Relaxed structures from a DFT study of SiBr4 adsorbed on bare Cu(111)

They can include metastable forms and reference structures, such as a clean host or a free molecule. Learned potentials proposed many of the starting structures, and made any amorphous part.

A slab (Br4Cu64Si), relaxed in r2SCAN+rVV10 with the first 32 atoms held:
69
Lattice="10.07 0 0 -5.035 8.7209 0 0 0 27" pbc="T T F"
Cu 0 1.454 5
Cu 2.518 1.454 5
Cu 5.035 1.454 5
Cu 7.553 1.454 5
Cu -1.259 3.634 5
Cu 1.259 3.634 5
Cu 3.776 3.634 5
Cu 6.294 3.634 5
Cu -2.518 5.814 5
Cu 0 5.814 5
Cu 2.518 5.814 5
Cu 5.035 5.814 5
Cu -3.776 7.994 5
Cu -1.259 7.994 5
Cu 1.259 7.994 5
Cu 3.776 7.994 5
Cu 1.259 0.727 7.056
Cu 3.776 0.727 7.056
Cu 6.294 0.727 7.056
Cu 8.811 0.727 7.056
Cu 0 2.907 7.056
Cu 2.518 2.907 7.056
Cu 5.035 2.907 7.056
Cu 7.553 2.907 7.056
Cu -1.259 5.087 7.056
Cu 1.259 5.087 7.056
Cu 3.776 5.087 7.056
Cu 6.294 5.087 7.056
Cu -2.518 7.267 7.056
Cu 0 7.267 7.056
Cu 2.518 7.267 7.056
Cu 5.035 7.267 7.056
Cu 2.48 0.025 9.09
Cu 4.999 0.02 9.099
Cu 7.514 0.022 9.12
Cu 10.03 0.02 9.098
Cu 1.222 2.203 9.092
Cu 3.737 2.203 9.091
Cu 6.258 2.201 9.099
Cu 8.771 2.203 9.1
Cu -0.036 4.381 9.092
Cu 2.48 4.38 9.093
Cu 4.995 4.381 9.09
Cu 7.514 4.382 9.096
Cu -1.297 6.563 9.096
Cu 1.219 6.564 9.1
Cu 3.739 6.565 9.099
Cu 6.256 6.562 9.095
Cu -0.039 1.486 11.115
Cu 2.469 1.482 11.126
Cu 4.977 1.487 11.115
Cu 7.503 1.491 11.143
Cu -1.304 3.671 11.12
Cu 1.211 3.661 11.128
Cu 3.727 3.661 11.127
Cu 6.241 3.671 11.12
Cu -2.566 5.842 11.135
Cu -0.055 5.835 11.12
Cu 2.47 5.831 11.115
Cu 4.992 5.834 11.119
Cu -3.815 8.021 11.119
Cu -1.318 8.021 11.12
Cu 1.202 8.018 11.144
Cu 3.736 8.017 11.142
Br 7.501 2.105 14.149
Br 0.673 7.719 14.147
Br 4.259 7.72 14.156
Si 7.499 0.035 14.912
Br 7.493 0.038 17.105

A slab (Br4Cu64Si), relaxed in r2SCAN+rVV10 with the first 32 atoms held:
69
Lattice="10.07 0 0 -5.035 8.7209 0 0 0 27" pbc="T T F"
Cu 0 1.454 5
Cu 2.518 1.454 5
Cu 5.035 1.454 5
Cu 7.553 1.454 5
Cu -1.259 3.634 5
Cu 1.259 3.634 5
Cu 3.776 3.634 5
Cu 6.294 3.634 5
Cu -2.518 5.814 5
Cu 0 5.814 5
Cu 2.518 5.814 5
Cu 5.035 5.814 5
Cu -3.776 7.994 5
Cu -1.259 7.994 5
Cu 1.259 7.994 5
Cu 3.776 7.994 5
Cu 1.259 0.727 7.056
Cu 3.776 0.727 7.056
Cu 6.294 0.727 7.056
Cu 8.811 0.727 7.056
Cu 0 2.907 7.056
Cu 2.518 2.907 7.056
Cu 5.035 2.907 7.056
Cu 7.553 2.907 7.056
Cu -1.259 5.087 7.056
Cu 1.259 5.087 7.056
Cu 3.776 5.087 7.056
Cu 6.294 5.087 7.056
Cu -2.518 7.267 7.056
Cu 0 7.267 7.056
Cu 2.518 7.267 7.056
Cu 5.035 7.267 7.056
Cu 2.485 0.016 9.111
Cu 4.99 0.011 9.108
Cu 7.521 0.019 9.083
Cu 10.05 0.015 9.112
Cu 1.231 2.189 9.113
Cu 3.733 2.189 9.11
Cu 6.266 2.204 9.099
Cu 8.778 2.196 9.08
Cu -0.033 4.388 9.089
Cu 2.485 4.38 9.094
Cu 5.011 4.377 9.095
Cu 7.518 4.38 9.082
Cu -1.285 6.558 9.138
Cu 1.219 6.552 9.113
Cu 3.743 6.559 9.092
Cu 6.266 6.567 9.116
Cu -0.064 1.48 11.123
Cu 5.015 1.491 11.112
Cu 7.502 1.463 11.123
Cu -1.302 3.631 11.077
Cu 6.236 3.649 11.146
Cu 1.231 3.661 11.106
Cu 3.738 3.669 11.116
Cu -2.575 5.815 11.121
Cu 2.494 5.841 11.124
Cu 4.975 5.832 11.12
Cu 1.235 8.03 11.113
Cu 3.72 8.015 11.12
Cu 2.484 1.514 11.172
Cu -0.013 5.846 11.199
Cu -3.85 8 11.169
Cu -1.274 8.022 11.161
Br 2.451 0.031 13.174
Si -1.322 4.011 13.252
Br 0.139 5.729 13.852
Br 6.759 4.779 14.086
Br -0.731 2.322 14.608

A slab (Br4Cu64Si), relaxed in r2SCAN+rVV10 with the first 32 atoms held:
69
Lattice="10.07 0 0 -5.035 8.7209 0 0 0 27" pbc="T T F"
Cu 0 1.454 5
Cu 2.518 1.454 5
Cu 5.035 1.454 5
Cu 7.553 1.454 5
Cu -1.259 3.634 5
Cu 1.259 3.634 5
Cu 3.776 3.634 5
Cu 6.294 3.634 5
Cu -2.518 5.814 5
Cu 0 5.814 5
Cu 2.518 5.814 5
Cu 5.035 5.814 5
Cu -3.776 7.994 5
Cu -1.259 7.994 5
Cu 1.259 7.994 5
Cu 3.776 7.994 5
Cu 1.259 0.727 7.056
Cu 3.776 0.727 7.056
Cu 6.294 0.727 7.056
Cu 8.811 0.727 7.056
Cu 0 2.907 7.056
Cu 2.518 2.907 7.056
Cu 5.035 2.907 7.056
Cu 7.553 2.907 7.056
Cu -1.259 5.087 7.056
Cu 1.259 5.087 7.056
Cu 3.776 5.087 7.056
Cu 6.294 5.087 7.056
Cu -2.518 7.267 7.056
Cu 0 7.267 7.056
Cu 2.518 7.267 7.056
Cu 5.035 7.267 7.056
Cu 2.498 0.022 9.128
Cu 5.005 0.02 9.117
Cu 7.508 0.022 9.129
Cu 10.038 0.024 9.085
Cu 1.239 2.195 9.08
Cu 3.75 2.187 9.131
Cu 6.263 2.188 9.133
Cu 8.769 2.197 9.082
Cu -0.031 4.391 9.055
Cu 2.473 4.373 9.098
Cu 5.002 4.377 9.091
Cu 7.53 4.373 9.096
Cu -1.287 6.572 9.114
Cu 1.225 6.568 9.115
Cu 3.747 6.556 9.086
Cu 6.26 6.555 9.09
Cu -0.036 1.467 11.08
Cu -1.278 3.68 11.114
Cu 1.196 3.681 11.116
Cu 3.73 3.675 11.121
Cu 6.251 3.68 11.116
Cu -2.573 5.829 11.12
Cu -0.043 5.833 11.124
Cu 2.492 5.829 11.118
Cu 4.994 5.834 11.133
Cu -3.832 8.001 11.113
Cu 3.754 7.997 11.108
Cu 2.454 1.489 11.181
Cu 4.996 1.508 11.178
Cu 7.539 1.49 11.18
Cu -1.33 7.992 11.172
Cu 1.251 7.995 11.167
Si 0.061 3.065 13.094
Br -0.035 8.701 13.179
Br 8.246 1.809 13.769
Br 1.765 1.737 13.943
Br -0.002 4.808 14.513

A slab (Br4Cu64Si), relaxed in rev-vdW-DF2 with the first 32 atoms held:
69
Lattice="10.204 0 0 -5.102 8.8369 0 0 0 27.3591" pbc="T T F"
Cu 0 1.473 5.066
Cu 2.551 1.473 5.066
Cu 5.102 1.473 5.066
Cu 7.653 1.473 5.066
Cu -1.276 3.682 5.066
Cu 1.276 3.682 5.066
Cu 3.826 3.682 5.066
Cu 6.378 3.682 5.066
Cu -2.551 5.891 5.066
Cu 0 5.891 5.066
Cu 2.551 5.891 5.066
Cu 5.102 5.891 5.066
Cu -3.826 8.1 5.066
Cu -1.276 8.1 5.066
Cu 1.276 8.1 5.066
Cu 3.826 8.1 5.066
Cu 1.276 0.737 7.15
Cu 3.826 0.737 7.15
Cu 6.378 0.737 7.15
Cu 8.928 0.737 7.15
Cu 0 2.946 7.15
Cu 2.551 2.946 7.15
Cu 5.102 2.946 7.15
Cu 7.653 2.946 7.15
Cu -1.276 5.155 7.15
Cu 1.276 5.155 7.15
Cu 3.826 5.155 7.15
Cu 6.378 5.155 7.15
Cu -2.551 7.364 7.15
Cu 0 7.364 7.15
Cu 2.552 7.364 7.15
Cu 5.102 7.364 7.15
Cu 2.517 0.021 9.214
Cu 5.069 0.019 9.21
Cu 7.617 0.019 9.21
Cu 10.168 0.021 9.213
Cu 1.241 2.229 9.216
Cu 3.792 2.228 9.214
Cu 6.343 2.23 9.216
Cu 8.894 2.228 9.212
Cu -0.033 4.439 9.212
Cu 2.515 4.439 9.213
Cu 5.068 4.439 9.225
Cu 7.617 4.439 9.224
Cu -1.311 6.647 9.216
Cu 1.241 6.649 9.21
Cu 3.793 6.647 9.216
Cu 6.342 6.646 9.225
Cu -0.042 1.498 11.28
Cu 2.507 1.498 11.28
Cu 5.056 1.491 11.269
Cu 7.614 1.49 11.269
Cu -1.309 3.701 11.265
Cu 1.233 3.706 11.28
Cu 3.775 3.702 11.266
Cu 6.336 3.7 11.284
Cu -2.587 5.918 11.285
Cu -0.035 5.916 11.269
Cu 2.501 5.915 11.268
Cu 5.053 5.919 11.286
Cu -3.87 8.135 11.266
Cu -1.315 8.131 11.269
Cu 1.233 8.125 11.279
Cu 3.78 8.132 11.268
Br 6.351 3.078 14.394
Br -2.045 6.207 14.392
Br 4.546 6.207 14.393
Si 6.352 5.164 15.162
Br 6.353 5.164 17.372

A slab (Br4Cu64Si), relaxed in vdW-DF2 with the first 32 atoms held:
69
Lattice="10.6168 0 0 -5.3084 9.1944 0 0 0 28.4661" pbc="T T F"
Cu 0 1.533 5.271
Cu 2.655 1.533 5.271
Cu 5.308 1.533 5.271
Cu 7.963 1.533 5.271
Cu -1.327 3.831 5.271
Cu 1.327 3.831 5.271
Cu 3.981 3.831 5.271
Cu 6.636 3.831 5.271
Cu -2.655 6.13 5.271
Cu 0 6.13 5.271
Cu 2.655 6.13 5.271
Cu 5.308 6.13 5.271
Cu -3.981 8.428 5.271
Cu -1.327 8.428 5.271
Cu 1.327 8.428 5.271
Cu 3.981 8.428 5.271
Cu 1.327 0.766 7.439
Cu 3.981 0.766 7.439
Cu 6.636 0.766 7.439
Cu 9.289 0.766 7.439
Cu 0 3.065 7.439
Cu 2.655 3.065 7.439
Cu 5.308 3.065 7.439
Cu 7.963 3.065 7.439
Cu -1.327 5.363 7.439
Cu 1.327 5.363 7.439
Cu 3.981 5.363 7.439
Cu 6.636 5.363 7.439
Cu -2.655 7.662 7.439
Cu 0 7.662 7.439
Cu 2.655 7.662 7.439
Cu 5.308 7.662 7.439
Cu 2.631 0.015 9.587
Cu 5.286 0.013 9.586
Cu 7.937 0.013 9.585
Cu 10.592 0.015 9.587
Cu 1.303 2.313 9.59
Cu 3.957 2.311 9.588
Cu 6.612 2.311 9.587
Cu 9.266 2.311 9.587
Cu -0.022 4.612 9.586
Cu 2.629 4.611 9.587
Cu 5.284 4.611 9.589
Cu 7.939 4.611 9.589
Cu -1.35 6.911 9.587
Cu 1.303 6.911 9.585
Cu 3.956 6.91 9.587
Cu 6.612 6.911 9.589
Cu -0.025 1.547 11.747
Cu 2.63 1.547 11.746
Cu 5.283 1.544 11.74
Cu 7.94 1.543 11.74
Cu -1.347 3.843 11.735
Cu 1.302 3.845 11.746
Cu 3.953 3.844 11.736
Cu 6.612 3.842 11.737
Cu -2.675 6.146 11.735
Cu -0.02 6.144 11.739
Cu 2.626 6.144 11.74
Cu 5.281 6.146 11.736
Cu -4.006 8.448 11.735
Cu -1.349 8.446 11.739
Cu 1.303 8.443 11.748
Cu 3.955 8.446 11.739
Br 6.635 3.281 15.311
Br -2.146 6.464 15.309
Br 4.798 6.462 15.315
Si 6.636 5.402 16.078
Br 6.64 5.402 18.324

A slab (Br4Cu64Si), relaxed in rev-vdW-DF2 with the first 32 atoms held:
69
Lattice="10.204 0 0 -5.102 8.8369 0 0 0 27.3591" pbc="T T F"
Cu 0 1.473 5.066
Cu 2.551 1.473 5.066
Cu 5.102 1.473 5.066
Cu 7.653 1.473 5.066
Cu -1.276 3.682 5.066
Cu 1.276 3.682 5.066
Cu 3.826 3.682 5.066
Cu 6.378 3.682 5.066
Cu -2.551 5.891 5.066
Cu 0 5.891 5.066
Cu 2.551 5.891 5.066
Cu 5.102 5.891 5.066
Cu -3.826 8.1 5.066
Cu -1.276 8.1 5.066
Cu 1.276 8.1 5.066
Cu 3.826 8.1 5.066
Cu 1.276 0.737 7.15
Cu 3.826 0.737 7.15
Cu 6.378 0.737 7.15
Cu 8.928 0.737 7.15
Cu 0 2.946 7.15
Cu 2.551 2.946 7.15
Cu 5.102 2.946 7.15
Cu 7.653 2.946 7.15
Cu -1.276 5.155 7.15
Cu 1.276 5.155 7.15
Cu 3.826 5.155 7.15
Cu 6.378 5.155 7.15
Cu -2.551 7.364 7.15
Cu 0 7.364 7.15
Cu 2.552 7.364 7.15
Cu 5.102 7.364 7.15
Cu 2.536 0.021 9.247
Cu 5.076 0.019 9.237
Cu 7.612 0.021 9.249
Cu 10.176 0.021 9.201
Cu 1.26 2.223 9.197
Cu 8.889 2.224 9.199
Cu -0.026 4.446 9.175
Cu 2.51 4.428 9.216
Cu 5.073 4.433 9.21
Cu 7.636 4.429 9.215
Cu 3.801 6.641 9.205
Cu 6.348 6.639 9.208
Cu -1.301 6.658 9.231
Cu 1.247 6.656 9.232
Cu 3.804 2.213 9.25
Cu 6.35 2.213 9.253
Cu -0.031 1.48 11.219
Cu 2.493 1.506 11.331
Cu 5.07 1.527 11.324
Cu 7.646 1.507 11.328
Cu -1.29 3.725 11.262
Cu 1.221 3.728 11.265
Cu 3.786 3.721 11.269
Cu 6.342 3.725 11.264
Cu -2.6 5.902 11.268
Cu -0.036 5.908 11.262
Cu 2.531 5.903 11.267
Cu 5.067 5.908 11.283
Cu -3.877 8.103 11.26
Cu -1.343 8.093 11.316
Cu 1.276 8.098 11.312
Cu 3.81 8.099 11.257
Si 0.042 3.073 13.256
Br -0.032 8.815 13.34
Br 8.362 1.796 13.952
Br 1.792 1.746 14.084
Br -0.006 4.83 14.688

A slab (Br4Cu64Si), relaxed in vdW-DF2 with the first 32 atoms held:
69
Lattice="10.6168 0 0 -5.3084 9.1944 0 0 0 28.4661" pbc="T T F"
Cu 0 1.533 5.271
Cu 2.655 1.533 5.271
Cu 5.308 1.533 5.271
Cu 7.963 1.533 5.271
Cu -1.327 3.831 5.271
Cu 1.327 3.831 5.271
Cu 3.981 3.831 5.271
Cu 6.636 3.831 5.271
Cu -2.655 6.13 5.271
Cu 0 6.13 5.271
Cu 2.655 6.13 5.271
Cu 5.308 6.13 5.271
Cu -3.981 8.428 5.271
Cu -1.327 8.428 5.271
Cu 1.327 8.428 5.271
Cu 3.981 8.428 5.271
Cu 1.327 0.766 7.439
Cu 3.981 0.766 7.439
Cu 6.636 0.766 7.439
Cu 9.289 0.766 7.439
Cu 0 3.065 7.439
Cu 2.655 3.065 7.439
Cu 5.308 3.065 7.439
Cu 7.963 3.065 7.439
Cu -1.327 5.363 7.439
Cu 1.327 5.363 7.439
Cu 3.981 5.363 7.439
Cu 6.636 5.363 7.439
Cu -2.655 7.662 7.439
Cu 0 7.662 7.439
Cu 2.655 7.662 7.439
Cu 5.308 7.662 7.439
Cu 2.652 0.005 9.601
Cu 5.289 0.008 9.615
Cu 7.928 0.004 9.598
Cu 10.601 0.011 9.561
Cu 1.307 2.325 9.585
Cu 3.972 2.295 9.6
Cu 6.601 2.296 9.603
Cu 9.275 2.315 9.574
Cu -0.008 4.594 9.582
Cu 2.613 4.611 9.608
Cu 5.288 4.612 9.571
Cu 7.949 4.607 9.574
Cu -1.346 6.924 9.594
Cu 1.317 6.912 9.616
Cu 3.957 6.899 9.596
Cu 6.612 6.905 9.572
Cu -0.036 1.516 11.707
Cu 2.606 1.539 11.7
Cu 7.976 1.565 11.704
Cu -1.384 3.838 11.732
Cu 3.988 3.849 11.69
Cu 6.618 3.862 11.723
Cu -2.696 6.132 11.719
Cu -0.042 6.119 11.664
Cu 5.309 6.144 11.73
Cu -4.02 8.433 11.726
Cu 3.99 8.447 11.722
Cu 5.303 1.605 11.784
Cu 1.294 3.817 11.798
Cu 2.681 6.161 11.78
Cu -1.405 8.397 11.781
Cu 1.366 8.429 11.76
Br -0.02 9.184 13.87
Si 1.263 3.987 14.119
Br 2.617 5.846 14.753
Br -0.815 4.457 15.078
Br 2.107 2.207 15.328
